Relaxed point defects in P4O3S6 (P21/m)

Each is one defect in a periodic cell, named by the atoms that it adds and removes. Nearby atoms may have rearranged, and its site needn't be the most stable one. Unless it was free, the lattice is the bulk crystal's, which may come from another functional.

Mn in place of one P atom (MnO18P23S36, charge +2, atomic moments summing to 2.4 μB), loosely relaxed in r2SCAN+rVV10:
78
Lattice="8.2711 0 -6.7553 0 12.1715 0 11.3889 0 6.9545" pbc="T T T"
S 7.775 3.149 -5.968
S 6.66 6.301 -5.304
S 10.033 10.888 -4.653
P 9.078 2.912 -4.608
S 10.078 7.491 -4.641
P 5.636 10.637 -4.578
P 5.661 7.69 -4.512
Mn 12.411 1.946 -4.03
O 9.406 4.231 -3.719
P 9.289 9.182 -3.589
O 8.722 1.858 -3.448
P 5.33 3.14 -3.188
O 6.027 7.948 -2.958
O 12.491 7.92 -3.025
O 6.01 10.448 -3.017
O 12.504 10.398 -2.954
S 12.224 3.976 -2.904
P 10.294 4.295 -2.373
S 11.334 0.863 -2.31
S 4.55 1.408 -2.21
S 4.519 4.786 -2.112
P 9.434 1.566 -2.023
P 12.216 9.121 -1.978
P 5.744 9.22 -2.004
P 15.776 4.574 -1.833
P 15.674 1.603 -1.721
O 2.162 3.065 -1.676
S 10.172 9.247 -1.651
S 3.71 9.202 -1.65
O 9.663 3.103 -1.509
S 16.794 9.204 -1.502
S 10.092 5.996 -1.449
O 15.491 3.115 -1.194
S 14.922 6.015 -0.996
S 8.375 0.486 -0.9
S 14.741 0.252 -0.818
S 6.833 9.272 -0.463
S 13.273 9.089 -0.43
S 12.669 3.205 0.632
S 5.77 2.959 1.091
S 2.468 2.239 1.217
S 4.809 6.404 1.256
S 11.182 6.236 1.436
S 11.394 11.99 1.435
S 17.988 12.011 1.521
S 4.861 12.094 1.529
O 4.149 9.252 1.608
O 10.615 9.139 1.673
S 9.076 2.891 1.839
S 15.813 3.203 1.843
O 17.325 9.151 1.812
P 13.768 3.172 2.168
P 3.859 7.738 2.167
S 8.241 7.502 2.312
P 10.282 7.701 2.306
P 3.788 10.64 2.297
P 10.414 10.635 2.287
S 8.358 10.908 2.302
S 14.967 10.853 2.325
S 14.993 7.455 2.394
P 7.145 3.013 2.47
O 13.523 1.879 3.104
O 13.491 4.391 3.192
O 7.002 4.306 3.385
P 7.557 9.246 3.36
P 14.194 9.17 3.375
O 6.834 1.813 3.494
P 10.167 2.968 3.712
O 10.757 7.882 3.826
O 10.819 10.376 3.825
P 13.882 1.614 4.65
S 9.438 1.311 4.835
P 13.854 4.565 4.759
S 9.562 4.722 4.752
P 10.543 9.149 4.831
S 12.933 0.187 5.437
S 12.895 5.921 5.641
S 11.653 9.13 6.349

Mn in place of one P atom (MnO18P23S36, atomic moments summing to 3.7 μB), loosely relaxed in r2SCAN+rVV10:
78
Lattice="8.2711 0 -6.7553 0 12.1715 0 11.3889 0 6.9545" pbc="T T T"
S 7.651 3.047 -6.058
S 6.621 11.983 -5.387
S 6.636 6.257 -5.346
P 8.982 2.925 -4.71
S 10.112 7.465 -4.58
S 10.144 10.836 -4.595
P 5.668 7.649 -4.532
P 5.666 10.598 -4.548
Mn 12.095 3.085 -3.76
O 9.069 4.235 -3.779
O 8.713 1.776 -3.608
P 9.378 9.163 -3.518
P 5.373 3.067 -3.127
O 6.038 7.884 -2.98
O 12.604 7.89 -3.037
O 6.041 10.382 -2.993
O 12.621 10.382 -3.034
S 11.413 1.335 -2.413
S 11.557 4.787 -2.262
P 9.408 1.6 -2.154
P 9.535 4.525 -2.243
S 4.566 1.36 -2.13
S 4.549 4.737 -2.089
P 5.787 9.137 -1.996
P 12.353 9.136 -2.037
P 15.826 1.571 -1.772
O 2.159 3.023 -1.688
P 15.832 4.543 -1.74
O 9.212 3.088 -1.554
S 3.752 9.141 -1.623
S 10.335 9.157 -1.619
S 8.518 5.906 -1.431
S 8.552 0.261 -1.126
O 15.64 3.051 -1.146
S 14.967 0.171 -0.874
S 14.975 5.925 -0.816
S 6.895 9.138 -0.477
S 13.451 9.13 -0.506
S 12.778 3.059 0.612
S 2.523 2.521 1.241
S 5.705 3.107 1.217
S 4.816 6.295 1.283
S 4.913 11.946 1.295
S 11.404 6.258 1.422
S 11.432 11.994 1.449
O 4.174 9.134 1.576
O 10.754 9.128 1.674
S 9.035 3.089 1.805
O 17.336 9.121 1.812
S 15.894 3.063 1.887
P 13.843 3.057 2.166
S 8.408 7.424 2.24
P 3.89 7.667 2.182
P 3.928 10.609 2.18
P 10.467 7.651 2.269
P 10.479 10.603 2.28
S 8.42 10.839 2.258
S 14.995 7.431 2.376
S 14.995 10.817 2.367
P 7.121 3.087 2.517
O 13.571 1.788 3.13
O 13.556 4.303 3.157
P 7.643 9.129 3.266
P 14.226 9.127 3.41
O 6.945 1.83 3.492
O 6.954 4.323 3.517
P 10.206 3.071 3.613
O 10.85 7.875 3.823
O 10.854 10.366 3.832
S 9.589 1.355 4.707
P 13.899 1.554 4.692
P 13.885 4.505 4.726
S 9.596 4.766 4.747
P 10.594 9.117 4.82
S 8.563 9.123 5.187
S 12.946 0.141 5.488
S 12.926 5.886 5.568
S 11.674 9.111 6.361

Mn in place of one P atom (MnO18P23S36, charge -4, atomic moments summing to 4 μB), relaxed in r2SCAN+rVV10:
78
Lattice="8.2711 0 -6.7553 0 12.1715 0 11.3889 0 6.9545" pbc="T T T"
S 7.926 3.367 -6.198
S 6.547 11.972 -5.271
P 9.03 3.12 -4.624
S 9.958 7.431 -4.609
S 10.177 11.195 -4.39
O 8.88 1.794 -3.925
O 8.687 4.279 -3.537
P 12.139 3.481 -3.241
P 5.561 3.048 -3.138
O 5.856 7.802 -3.055
O 12.409 7.877 -3.014
O 5.804 10.286 -2.974
O 12.631 10.358 -3.016
P 8.972 10.136 -2.84
S 12.028 1.649 -2.31
Mn 9.711 1.292 -2.15
P 2.703 1.564 -2.154
P 2.698 4.514 -2.154
S 4.759 1.342 -2.122
P 15.782 4.413 -2.07
S 4.757 4.724 -2.082
S 11.131 4.95 -2.053
P 15.926 1.464 -2.043
P 9.107 4.412 -1.964
P 5.553 9.004 -2.019
P 12.304 9.111 -2.038
S 3.501 9.023 -1.746
S 8.265 11.678 -1.698
O 2.407 3.033 -1.57
S 16.752 8.788 -1.466
O 15.577 2.932 -1.448
O 9.01 3.024 -1.358
S 1.744 0.176 -1.328
S 1.73 5.89 -1.33
S 10.416 9.401 -1.347
S 15.116 0.02 -1.159
S 8.09 5.84 -1.171
S 14.767 5.758 -1.242
S 13.512 9.004 -0.565
S 6.559 8.933 -0.452
S 6.351 2.852 0.637
S 12.937 3.009 0.694
S 4.887 11.881 1.27
S 4.853 6.379 1.398
S 17.88 6.239 1.499
S 11.486 6.298 1.476
O 3.993 9.14 1.601
S 2.763 3.469 1.663
O 10.707 9.123 1.731
S 11.739 11.851 1.659
S 9.477 2.991 1.77
O 17.246 9.113 1.789
S 16.028 3.043 1.89
S 8.507 11.077 1.939
P 7.441 2.911 2.156
P 13.993 3.036 2.246
S 14.867 7.427 2.219
P 3.604 7.616 2.178
P 3.862 10.595 2.216
S 8.421 7.256 2.274
P 16.927 7.624 2.333
P 10.449 7.658 2.294
P 10.377 10.651 2.269
S 14.88 10.808 2.28
P 16.93 10.565 2.42
O 7.171 4.164 3.136
O 7.222 1.679 3.178
O 13.728 1.789 3.243
O 13.726 4.283 3.239
P 14.047 9.103 3.259
P 7.507 8.802 3.399
P 10.39 3.067 3.687
O 10.84 7.868 3.853
O 10.61 10.357 3.888
S 9.714 1.347 4.733
S 9.556 4.731 4.721
P 10.469 9.094 4.847
S 11.595 9.135 6.373

Mn in place of one P atom (MnO18P23S36, charge -3, atomic moments summing to 4.5 μB), relaxed in r2SCAN+rVV10:
78
Lattice="8.2711 0 -6.7553 0 12.1715 0 11.3889 0 6.9545" pbc="T T T"
Mn 9.089 3.053 -4.978
S 10.142 7.408 -4.522
S 10.126 10.837 -4.512
O 8.638 1.586 -3.67
O 8.634 4.512 -3.663
P 9.38 9.116 -3.509
P 5.475 3.044 -3.245
P 12.006 3.052 -3.109
O 5.972 7.883 -3.083
O 5.971 10.371 -3.084
O 12.588 7.888 -2.979
O 12.579 10.372 -2.974
S 4.742 1.342 -2.173
P 9.037 1.559 -2.208
P 9.034 4.532 -2.201
S 4.737 4.741 -2.168
S 11.127 1.372 -2.073
P 2.692 1.57 -2.099
P 2.688 4.511 -2.094
S 11.123 4.723 -2.062
P 5.729 9.128 -2.086
P 12.321 9.127 -1.99
S 3.696 9.124 -1.704
O 8.74 3.044 -1.618
S 10.302 9.116 -1.59
O 2.479 3.039 -1.468
O 15.626 3.043 -1.491
S 14.795 0.219 -1.319
S 14.792 5.866 -1.322
S 1.771 0.188 -1.203
S 1.763 5.888 -1.195
S 8.219 0.185 -1.128
S 8.21 5.901 -1.117
S 6.798 9.13 -0.55
S 13.425 9.128 -0.464
S 18.597 3.041 0.582
S 6.264 3.039 0.65
S 12.741 3.045 0.787
S 4.907 6.284 1.388
S 11.448 6.284 1.398
S 4.878 11.992 1.398
S 11.437 11.978 1.401
S 17.896 6.262 1.464
S 17.89 11.994 1.462
O 4.177 9.134 1.627
S 9.507 3.044 1.673
S 3.126 3.057 1.686
O 10.75 9.129 1.658
O 17.243 9.127 1.72
S 15.802 3.047 1.857
P 7.617 3.042 1.996
S 8.427 7.419 2.231
P 3.931 7.647 2.225
P 10.486 7.646 2.247
P 3.917 10.617 2.231
P 10.482 10.612 2.248
S 8.422 10.834 2.235
P 13.805 3.044 2.327
S 14.915 7.429 2.316
P 16.976 7.648 2.32
P 16.973 10.606 2.319
S 14.911 10.824 2.314
O 7.205 1.8 3.085
O 7.204 4.284 3.084
O 13.568 1.798 3.344
O 13.565 4.287 3.348
P 7.67 9.124 3.256
P 14.147 9.127 3.342
O 10.87 7.883 3.807
O 10.868 10.373 3.808
P 7.566 1.579 4.601
P 7.565 4.506 4.6
S 9.611 1.258 4.683
S 9.609 4.829 4.684
P 10.601 9.127 4.793
S 8.58 9.124 5.184
P 10.653 3.044 5.326
S 11.684 9.127 6.336

Mn in place of one P atom (MnO18P23S36, charge -1, atomic moments summing to 4.5 μB), loosely relaxed in r2SCAN+rVV10:
78
Lattice="8.2711 0 -6.7553 0 12.1715 0 11.3889 0 6.9545" pbc="T T T"
S 7.56 3.096 -5.946
S 6.628 6.285 -5.392
S 6.632 12.024 -5.327
P 8.999 3.136 -4.679
S 10.109 7.406 -4.567
P 5.67 7.671 -4.563
S 10.117 10.819 -4.573
P 5.669 10.623 -4.531
O 8.959 1.833 -3.721
Mn 12.155 3.188 -3.621
O 8.805 4.313 -3.582
P 9.373 9.118 -3.532
P 5.402 3.029 -3.142
O 12.611 10.352 -3.054
O 6.028 7.882 -3.005
O 12.613 7.868 -3.043
O 6.022 10.376 -2.977
S 11.504 1.242 -2.318
P 9.519 1.543 -2.218
S 4.569 1.359 -2.098
P 9.4 4.503 -2.075
S 4.579 4.725 -2.13
S 11.359 4.948 -2.147
P 12.349 9.114 -2.051
P 5.77 9.118 -2.001
P 15.87 1.544 -1.77
P 15.859 4.51 -1.776
O 2.169 3.055 -1.702
S 3.731 9.113 -1.639
S 10.334 9.107 -1.634
O 9.24 2.984 -1.518
S 8.448 0.198 -1.376
O 15.669 3.029 -1.16
S 8.265 5.699 -1.099
S 15.01 0.154 -0.856
S 14.985 5.898 -0.869
S 6.863 9.103 -0.476
S 13.454 9.12 -0.523
S 12.805 3.004 0.605
S 5.751 3.014 1.205
S 2.516 3.32 1.236
S 4.858 6.278 1.297
S 4.851 11.921 1.258
S 11.422 6.259 1.411
S 11.406 11.989 1.4
O 4.144 9.1 1.564
O 10.75 9.123 1.652
S 9.089 3.027 1.803
O 17.34 9.154 1.807
S 15.911 3.011 1.872
P 13.864 3.016 2.163
S 8.415 7.422 2.224
P 3.892 7.63 2.18
P 3.895 10.58 2.164
P 10.467 10.601 2.246
S 8.407 10.816 2.22
S 14.997 7.447 2.339
P 10.475 7.645 2.25
S 14.993 10.837 2.372
P 7.157 3.02 2.487
O 13.58 4.289 3.123
O 13.57 1.768 3.155
P 7.641 9.117 3.252
P 14.224 9.131 3.387
O 7.01 1.776 3.49
O 6.994 4.268 3.486
P 10.258 3.032 3.602
O 10.85 7.882 3.806
O 10.847 10.373 3.802
S 9.636 1.338 4.729
P 13.906 1.575 4.724
P 13.915 4.521 4.685
S 9.62 4.733 4.713
P 10.589 9.129 4.795
S 8.561 9.123 5.174
S 12.96 5.937 5.475
S 12.951 0.186 5.56
S 11.665 9.135 6.338

Mn in place of one P atom (MnO18P23S36, charge +1, atomic moments summing to 3 μB), loosely relaxed in r2SCAN+rVV10:
78
Lattice="8.2711 0 -6.7553 0 12.1715 0 11.3889 0 6.9545" pbc="T T T"
S 7.755 3.052 -6.031
S 6.642 6.297 -5.306
S 10.137 7.512 -4.755
P 9.048 2.854 -4.656
S 10.083 10.898 -4.687
P 5.596 10.629 -4.571
P 5.645 7.682 -4.51
Mn 12.387 1.982 -4.014
O 9.309 4.167 -3.774
P 9.325 9.163 -3.68
O 8.71 1.767 -3.516
P 5.349 3.132 -3.183
O 12.502 7.91 -3.063
S 12.12 3.994 -2.955
O 6.02 7.942 -2.959
O 5.983 10.441 -3.014
O 12.524 10.389 -2.963
P 10.168 4.307 -2.394
S 11.329 0.855 -2.329
S 4.554 1.408 -2.203
P 9.41 1.521 -2.074
S 4.531 4.77 -2.098
P 12.209 9.1 -2.01
P 5.739 9.21 -1.999
P 15.777 4.585 -1.826
P 15.679 1.615 -1.739
O 2.165 3.06 -1.677
S 10.166 9.217 -1.726
O 9.586 3.045 -1.567
S 3.704 9.182 -1.628
S 9.924 5.926 -1.464
S 16.747 9.264 -1.47
O 15.497 3.121 -1.194
S 8.372 0.411 -0.955
S 14.922 6.017 -0.976
S 14.744 0.261 -0.843
S 6.844 9.267 -0.475
S 13.235 9.059 -0.443
S 12.694 3.197 0.629
S 5.775 2.999 1.091
S 2.487 2.224 1.209
S 4.899 6.44 1.215
S 11.382 12.02 1.48
S 17.923 12.018 1.526
S 4.906 12.118 1.548
S 11.366 6.291 1.641
O 4.208 9.274 1.589
S 9.079 2.944 1.83
S 15.835 3.184 1.848
O 17.291 9.147 1.816
O 10.689 9.162 1.773
P 3.908 7.748 2.118
P 13.787 3.16 2.163
P 3.833 10.654 2.284
P 10.42 10.651 2.339
S 14.925 10.825 2.339
S 8.36 10.891 2.295
S 14.976 7.434 2.399
S 8.342 7.493 2.366
P 10.401 7.703 2.413
P 7.146 3.045 2.465
O 13.538 1.87 3.104
O 13.518 4.377 3.19
O 6.998 4.327 3.395
P 14.177 9.137 3.403
P 7.577 9.218 3.357
O 6.841 1.837 3.482
P 10.162 2.991 3.703
O 10.785 10.454 3.897
O 10.754 7.964 3.964
P 13.887 1.607 4.653
S 9.441 1.318 4.813
P 13.864 4.558 4.756
S 9.561 4.737 4.756
P 10.511 9.236 4.919
S 12.936 0.182 5.437
S 12.905 5.918 5.631
S 11.615 9.248 6.44

Mn in place of one P atom (MnO18P23S36, charge -2, atomic moments summing to 3.8 μB), loosely relaxed in r2SCAN+rVV10:
78
Lattice="8.2711 0 -6.7553 0 12.1715 0 11.3889 0 6.9545" pbc="T T T"
S 7.544 3.037 -5.869
P 5.628 7.65 -4.592
P 5.627 10.603 -4.591
P 8.933 3.03 -4.549
S 10.03 7.431 -4.537
S 10.036 10.839 -4.542
O 8.77 1.793 -3.518
Mn 12.073 3.02 -3.486
O 8.792 4.282 -3.535
P 9.308 9.138 -3.494
P 5.478 3.045 -3.139
O 12.546 7.894 -3.059
O 12.552 10.373 -3.063
O 5.987 7.88 -3.034
O 5.985 10.372 -3.033
S 11.324 1.164 -2.092
S 4.653 1.349 -2.125
S 4.65 4.736 -2.118
S 11.345 4.903 -2.112
P 12.307 9.135 -2.059
P 9.362 1.563 -2.014
P 15.89 1.57 -2.021
P 9.38 4.521 -2.03
P 15.888 4.52 -2.018
P 5.725 9.125 -2.042
O 2.287 3.038 -1.661
S 3.686 9.124 -1.701
S 10.295 9.143 -1.611
O 9.136 3.047 -1.39
O 15.548 3.044 -1.439
S 14.884 0.186 -1.21
S 14.883 5.902 -1.204
S 8.263 0.292 -1.091
S 8.292 5.814 -1.126
S 13.433 9.134 -0.551
S 6.798 9.124 -0.503
S 12.916 3.045 0.596
S 4.746 6.291 1.277
S 4.758 11.968 1.272
S 2.451 3.006 1.361
S 11.491 6.291 1.405
S 11.476 11.976 1.413
S 5.406 3.048 1.468
S 17.974 6.258 1.546
S 17.969 11.997 1.546
O 4.048 9.131 1.553
O 10.785 9.131 1.663
O 17.303 9.127 1.767
S 15.969 3.044 1.878
S 9.749 3.051 1.993
P 7.314 3.047 2.141
P 13.932 3.043 2.172
S 8.458 7.425 2.219
P 3.814 7.654 2.168
P 3.82 10.611 2.164
S 8.45 10.824 2.227
S 14.958 7.432 2.297
P 10.518 7.649 2.251
P 10.511 10.611 2.256
S 14.956 10.819 2.302
O 7.302 1.767 3.19
O 13.637 1.787 3.158
O 7.301 4.325 3.192
O 13.635 4.295 3.162
P 7.678 9.12 3.241
P 14.175 9.124 3.326
O 10.882 7.883 3.813
O 10.877 10.372 3.817
P 10.485 3.042 3.873
P 13.99 1.569 4.716
P 13.987 4.509 4.721
P 10.609 9.126 4.8
S 9.648 1.34 4.935
S 9.647 4.744 4.934
S 8.584 9.12 5.172
S 13.023 0.178 5.541
S 13.019 5.896 5.55
S 11.683 9.125 6.348

Mn in place of one P atom (MnO18P23S36, charge +3, atomic moments summing to 1.8 μB), loosely relaxed in r2SCAN+rVV10:
78
Lattice="8.2711 0 -6.7553 0 12.1715 0 11.3889 0 6.9545" pbc="T T T"
S 8.009 2.99 -6.034
S 11.094 3.257 -5.018
S 10.155 7.364 -4.733
S 10.052 10.781 -4.617
P 9.11 2.966 -4.419
P 9.308 9.009 -3.688
O 8.979 1.707 -3.569
O 8.783 4.229 -3.48
P 5.418 3.145 -3.161
O 6.069 10.416 -3.158
P 12.039 3.38 -3.147
O 6.057 7.91 -3.114
O 12.56 7.866 -3.072
O 12.486 10.361 -3.016
S 4.702 1.387 -2.188
S 11.851 1.577 -2.188
P 5.787 9.175 -2.155
S 4.603 4.786 -2.06
P 12.237 9.08 -2.065
P 15.777 1.575 -1.965
P 15.705 4.52 -1.955
S 11.248 4.958 -2.003
P 9.185 4.496 -1.932
Mn 9.615 1.452 -1.779
S 3.76 9.174 -1.78
S 10.194 8.958 -1.741
O 2.319 2.987 -1.55
S 16.862 9.032 -1.492
O 15.438 3.035 -1.366
O 9.053 3.149 -1.208
S 1.529 5.779 -1.171
S 8.198 5.968 -1.181
S 14.865 0.143 -1.138
S 14.712 5.897 -1.138
S 6.872 9.225 -0.604
S 13.267 9.111 -0.482
S 9.476 11.931 -0.3
S 6.315 3.015 0.694
S 12.751 3.13 0.726
S 10.892 12.014 1.181
S 4.943 6.307 1.274
S 11.359 6.302 1.304
S 18.04 11.96 1.339
S 4.782 12.027 1.373
S 18.034 6.265 1.462
O 10.432 9.119 1.563
O 4.189 9.153 1.551
O 17.36 9.125 1.666
S 9.419 3.136 1.908
S 15.881 3.188 1.874
P 3.932 7.661 2.118
S 15.011 7.436 2.237
P 10.348 7.589 2.212
P 3.842 10.601 2.182
P 17.07 10.605 2.241
S 15.015 10.828 2.197
P 7.385 3.052 2.256
P 13.859 3.11 2.267
S 8.305 7.264 2.303
P 17.069 7.658 2.29
P 10.024 10.468 2.266
S 8.019 10.685 2.365
O 7.126 1.79 3.232
O 13.618 1.817 3.201
O 7.077 4.289 3.24
P 14.238 9.143 3.249
O 13.564 4.317 3.294
P 7.513 8.861 3.45
O 10.849 7.916 3.71
O 10.689 10.414 3.69
P 10.309 3.132 3.844
P 14.026 1.545 4.746
P 10.585 9.114 4.749
S 9.57 1.391 4.834
P 13.95 4.483 4.856
S 9.487 4.79 4.893
S 13.092 0.118 5.546
S 11.77 9.222 6.192

Mn in place of one P atom (MnO18P23S36, charge +1, atomic moments summing to 3.2 μB), relaxed in HSE06:
78
Lattice="8.2711 0 -6.7553 0 12.1715 0 11.3889 0 6.9545" pbc="T T T"
S 7.738 3.038 -5.968
S 6.635 6.299 -5.355
S 10.151 7.519 -4.737
S 10.084 10.88 -4.668
P 9.033 2.853 -4.568
P 5.648 7.672 -4.539
Mn 12.367 1.979 -3.991
O 9.237 4.16 -3.693
P 9.341 9.153 -3.671
O 8.701 1.758 -3.461
P 5.337 3.138 -3.194
O 12.515 7.933 -3.081
O 6.035 7.922 -3
O 5.994 10.407 -3.039
O 12.522 10.402 -2.989
S 12.03 4.002 -2.842
P 10.092 4.305 -2.315
S 11.285 0.866 -2.233
S 4.581 1.414 -2.225
S 4.547 4.765 -2.104
P 9.383 1.516 -2.009
P 12.228 9.119 -2.037
P 5.767 9.176 -2.032
P 15.784 4.592 -1.815
P 15.699 1.634 -1.748
O 2.203 3.049 -1.688
S 3.744 9.149 -1.652
S 10.196 9.207 -1.742
O 9.51 3.039 -1.508
S 16.774 9.242 -1.5
S 9.802 5.925 -1.414
O 15.525 3.128 -1.193
S 8.321 0.4 -0.925
S 14.944 6.012 -0.95
S 14.783 0.28 -0.849
S 13.267 9.086 -0.484
S 6.875 9.219 -0.52
S 12.714 3.2 0.645
S 5.761 3.033 1.12
S 2.373 2.312 1.175
S 4.903 6.454 1.215
S 11.357 12.02 1.468
S 17.909 11.993 1.513
S 4.862 12.122 1.508
S 11.384 6.313 1.607
O 4.2 9.278 1.58
S 9.052 2.996 1.83
O 17.284 9.134 1.796
O 10.693 9.167 1.758
S 15.837 3.194 1.852
P 3.915 7.76 2.111
P 13.799 3.161 2.172
S 8.373 7.49 2.342
P 10.415 10.646 2.324
P 3.828 10.658 2.263
S 14.937 10.795 2.348
S 8.364 10.859 2.288
S 14.99 7.429 2.388
P 10.421 7.711 2.389
P 16.986 10.605 2.371
P 7.13 3.074 2.48
O 13.564 1.872 3.104
O 13.538 4.368 3.2
P 7.611 9.189 3.343
O 6.987 4.34 3.421
P 14.209 9.113 3.404
O 6.855 1.862 3.489
P 10.147 3.021 3.668
O 10.775 7.971 3.932
O 10.781 10.448 3.874
P 13.921 1.604 4.641
S 9.556 4.739 4.739
S 9.451 1.359 4.776
P 13.89 4.543 4.756
P 10.526 9.231 4.888
S 12.991 0.176 5.426
S 12.936 5.891 5.641
S 11.628 9.25 6.404

Mn in place of one P atom (MnO18P23S36, atomic moments summing to 3.8 μB), relaxed in HSE06:
78
Lattice="8.2711 0 -6.7553 0 12.1715 0 11.3889 0 6.9545" pbc="T T T"
S 7.64 3.055 -6.011
S 6.621 6.265 -5.361
P 8.969 2.917 -4.67
S 10.122 7.46 -4.574
P 5.662 10.589 -4.563
S 10.153 10.835 -4.59
P 5.666 7.654 -4.545
Mn 12.105 3.134 -3.767
O 9.091 4.222 -3.75
O 8.687 1.786 -3.564
P 9.402 9.159 -3.539
P 5.35 3.063 -3.132
O 12.601 7.895 -3.053
O 12.616 10.374 -3.051
O 6.043 7.891 -3.003
O 6.045 10.374 -3.018
S 11.378 1.324 -2.427
P 9.533 4.532 -2.216
S 11.532 4.817 -2.224
S 4.572 1.368 -2.128
P 9.395 1.613 -2.126
S 4.548 4.721 -2.092
P 12.361 9.135 -2.057
P 5.8 9.138 -2.023
P 15.828 1.581 -1.774
O 2.185 3.019 -1.668
P 15.835 4.537 -1.742
S 10.351 9.153 -1.656
S 3.776 9.138 -1.641
O 9.214 3.095 -1.535
S 8.479 5.891 -1.425
O 15.64 3.053 -1.154
S 8.554 0.28 -1.083
S 14.978 0.185 -0.875
S 14.988 5.917 -0.818
S 6.905 9.14 -0.511
S 13.459 9.131 -0.536
S 12.781 3.067 0.649
S 5.726 3.108 1.218
S 2.484 2.471 1.272
S 4.808 6.298 1.282
S 4.902 11.937 1.288
S 11.382 6.269 1.403
S 11.413 11.983 1.436
S 17.991 11.969 1.545
O 4.173 9.13 1.572
O 10.74 9.128 1.666
S 9.033 3.09 1.814
O 17.326 9.118 1.802
S 15.878 3.078 1.897
P 13.84 3.06 2.197
S 8.409 7.45 2.234
P 3.888 7.671 2.174
P 3.925 10.599 2.17
P 10.459 7.657 2.254
P 10.471 10.596 2.268
S 8.423 10.821 2.25
S 15.004 7.438 2.385
S 15.002 10.806 2.366
P 7.126 3.088 2.523
O 13.576 1.797 3.156
O 13.557 4.295 3.189
P 7.666 9.133 3.276
P 14.254 9.127 3.41
O 6.954 1.838 3.495
O 6.965 4.316 3.52
P 10.187 3.068 3.609
O 10.844 7.879 3.799
O 10.851 10.358 3.811
S 9.581 1.363 4.698
P 13.914 1.559 4.706
P 13.895 4.497 4.747
S 9.589 4.751 4.737
P 10.597 9.115 4.794
S 8.578 9.12 5.18
S 12.974 0.146 5.5
S 12.944 5.872 5.593
S 11.678 9.107 6.325

Mn in place of one P atom (MnO18P23S36, charge -1, atomic moments summing to 4.6 μB), loosely relaxed in HSE06:
78
Lattice="8.2711 0 -6.7553 0 12.1715 0 11.3889 0 6.9545" pbc="T T T"
S 7.53 3.086 -5.888
S 6.616 12.012 -5.348
P 8.991 3.121 -4.654
S 10.119 7.419 -4.57
P 5.666 7.676 -4.575
S 10.123 10.807 -4.574
P 5.665 10.616 -4.545
O 8.965 1.833 -3.689
Mn 12.142 3.164 -3.609
O 8.827 4.301 -3.568
P 9.4 9.116 -3.536
P 5.397 3.035 -3.135
O 12.608 7.877 -3.058
O 12.605 10.349 -3.067
O 6.032 7.891 -3.028
O 6.027 10.369 -3.002
S 11.489 1.236 -2.281
P 9.513 1.547 -2.19
S 4.564 1.383 -2.1
P 9.404 4.501 -2.065
S 4.57 4.711 -2.134
S 11.357 4.94 -2.137
P 12.354 9.117 -2.069
P 5.786 9.119 -2.025
P 15.878 1.552 -1.774
P 15.863 4.503 -1.778
O 2.182 3.057 -1.692
S 3.758 9.114 -1.665
S 10.349 9.108 -1.652
O 9.245 2.99 -1.509
S 8.437 0.217 -1.344
O 15.672 3.028 -1.168
S 8.267 5.695 -1.103
S 15.031 0.164 -0.859
S 15.001 5.886 -0.868
S 13.461 9.123 -0.551
S 6.877 9.104 -0.508
S 12.806 3.004 0.636
S 5.773 3.014 1.208
S 2.493 3.28 1.24
S 4.847 6.287 1.292
S 4.839 11.918 1.256
S 11.392 6.269 1.396
S 11.38 11.978 1.381
S 18.002 6.295 1.547
O 4.14 9.104 1.564
O 10.733 9.123 1.645
S 9.085 3.033 1.809
O 17.325 9.152 1.796
S 15.898 3.015 1.902
P 13.862 3.018 2.187
S 8.412 7.433 2.225
P 3.891 7.639 2.173
P 10.461 7.653 2.241
P 3.892 10.577 2.16
P 10.456 10.594 2.234
S 8.406 10.807 2.219
S 15.004 7.464 2.347
S 15.001 10.82 2.379
P 7.164 3.021 2.495
O 13.581 4.283 3.143
O 13.573 1.779 3.176
P 7.664 9.12 3.253
P 14.234 9.132 3.389
O 7.025 1.782 3.491
O 7.004 4.262 3.49
P 10.216 3.037 3.609
O 10.843 7.89 3.786
O 10.841 10.368 3.78
S 9.635 1.346 4.731
P 13.911 1.583 4.736
P 13.916 4.518 4.697
S 9.616 4.731 4.719
P 10.594 9.131 4.772
S 8.576 9.126 5.158
S 12.967 5.927 5.49
S 12.963 0.198 5.571
S 11.672 9.136 6.306
